Relaxed structures: P63/mmc Zr(10-11) on Ccce AuSn4(001)

4 cells of Zr(10-11) on 2 of AuSn4(001), with [1-210] along [100]; the film is strained by +0.9% and +0.8% in the plane and −0.8% along its normal. The learned potential PET-MAD placed the film on the substrate, for up to three pairs of terminations. DFT then relaxed up to 6 Å on each side of the interface, with the rest of the substrate held and the rest of the film rigid, and the same atoms of each slab alone.

The interface (Au8Sn32Zr40), relaxed in r2SCAN+rVV10:
80
Lattice="6.5326 0 0 0 11.8029 0 0 0 38.4" pbc="T T F"
Sn 5.284 1.385 7.462
Sn 4.532 4.513 7.471
Sn 2.018 7.287 7.462
Sn 1.265 10.415 7.471
Au 3.271 0.008 8.684
Au 0.005 5.909 8.684
Sn 1.023 1.556 9.379
Sn 2.25 4.354 9.378
Sn 4.289 7.458 9.379
Sn 5.516 10.255 9.378
Sn 4.442 1.577 10.647
Sn 5.359 4.329 10.638
Sn 1.175 7.479 10.647
Sn 2.093 10.23 10.638
Au 0 0.001 11.662
Au 3.266 5.902 11.662
Sn 2.198 1.545 12.73
Sn 1.068 4.356 12.73
Sn 5.464 7.447 12.73
Sn 4.335 10.258 12.73
Sn 5.464 1.545 13.826
Sn 4.335 4.356 13.826
Sn 2.198 7.447 13.826
Sn 1.068 10.258 13.826
Au 3.249 0.057 14.783
Au 0.044 5.897 14.789
Sn 4.539 7.391 15.953
Sn 5.128 10.275 15.98
Sn 2.546 5.023 16.231
Sn 0.925 0.405 16.302
Sn 6.381 3.658 16.515
Sn 3.67 2.07 16.693
Sn 4.791 4.718 18.719
Sn 0.929 7.531 18.657
Sn 1.507 10.594 18.735
Sn 4.792 10.807 18.831
Sn 1.602 1.9 18.902
Au 1.588 4.752 18.929
Sn 4.244 7.648 18.861
Au 5.01 1.785 19.189
Zr 2.852 9.213 20.925
Zr 6.149 9.177 20.916
Zr 0.044 3.463 21.014
Zr 3.323 3.479 21.038
Zr 0.186 0.344 21.147
Zr 3.402 0.394 21.151
Zr 1.843 6.293 21.357
Zr 5.123 6.257 21.382
Zr 1.798 2.072 23.351
Zr 5.07 2.077 23.367
Zr 0.264 7.984 23.463
Zr 3.536 7.992 23.452
Zr 1.82 10.749 23.6
Zr 5.078 10.752 23.595
Zr 0.231 4.794 23.759
Zr 3.485 4.809 23.762
Zr 0.213 0.735 25.763
Zr 3.479 0.735 25.763
Zr 1.846 6.636 25.763
Zr 5.112 6.636 25.763
Zr 1.845 3.45 26.189
Zr 5.112 3.45 26.189
Zr 0.212 9.351 26.189
Zr 3.478 9.351 26.189
Zr 0.211 5.307 28.181
Zr 3.477 5.307 28.181
Zr 1.844 11.209 28.181
Zr 5.11 11.209 28.181
Zr 0.22 2.096 28.685
Zr 3.487 2.096 28.685
Zr 1.854 7.997 28.685
Zr 5.12 7.997 28.685
Zr 1.836 4.123 30.523
Zr 5.103 4.123 30.523
Zr 0.203 10.024 30.523
Zr 3.47 10.024 30.523
Zr 1.842 0.85 30.938
Zr 5.108 0.85 30.938
Zr 0.209 6.752 30.938
Zr 3.475 6.752 30.938

The strained slab of P63/mmc Zr(10-11) alone (Zr40), relaxed in r2SCAN+rVV10:
40
Lattice="6.5326 0 0 0 11.8029 0 0 0 23.04" pbc="T T F"
Zr 0.214 3.429 6.542
Zr 3.48 3.429 6.542
Zr 1.847 9.33 6.542
Zr 5.113 9.33 6.542
Zr 0.211 0.185 6.956
Zr 3.478 0.185 6.956
Zr 1.844 6.087 6.956
Zr 5.111 6.087 6.956
Zr 1.846 2.16 8.835
Zr 5.113 2.16 8.835
Zr 0.213 8.061 8.835
Zr 3.479 8.061 8.835
Zr 0.212 4.855 9.298
Zr 3.478 4.855 9.298
Zr 1.845 10.756 9.298
Zr 5.111 10.756 9.298
Zr 0.212 0.766 11.303
Zr 3.478 0.766 11.303
Zr 1.845 6.668 11.303
Zr 5.112 6.668 11.303
Zr 1.845 3.481 11.729
Zr 5.111 3.481 11.729
Zr 0.212 9.383 11.729
Zr 3.478 9.383 11.729
Zr 0.21 5.338 13.721
Zr 3.477 5.338 13.721
Zr 1.844 11.24 13.721
Zr 5.11 11.24 13.721
Zr 0.22 2.127 14.225
Zr 3.486 2.127 14.225
Zr 1.853 8.029 14.225
Zr 5.119 8.029 14.225
Zr 1.836 4.154 16.064
Zr 5.102 4.154 16.064
Zr 0.203 10.056 16.064
Zr 3.469 10.056 16.064
Zr 1.842 0.881 16.478
Zr 5.108 0.881 16.478
Zr 0.209 6.783 16.478
Zr 3.475 6.783 16.478
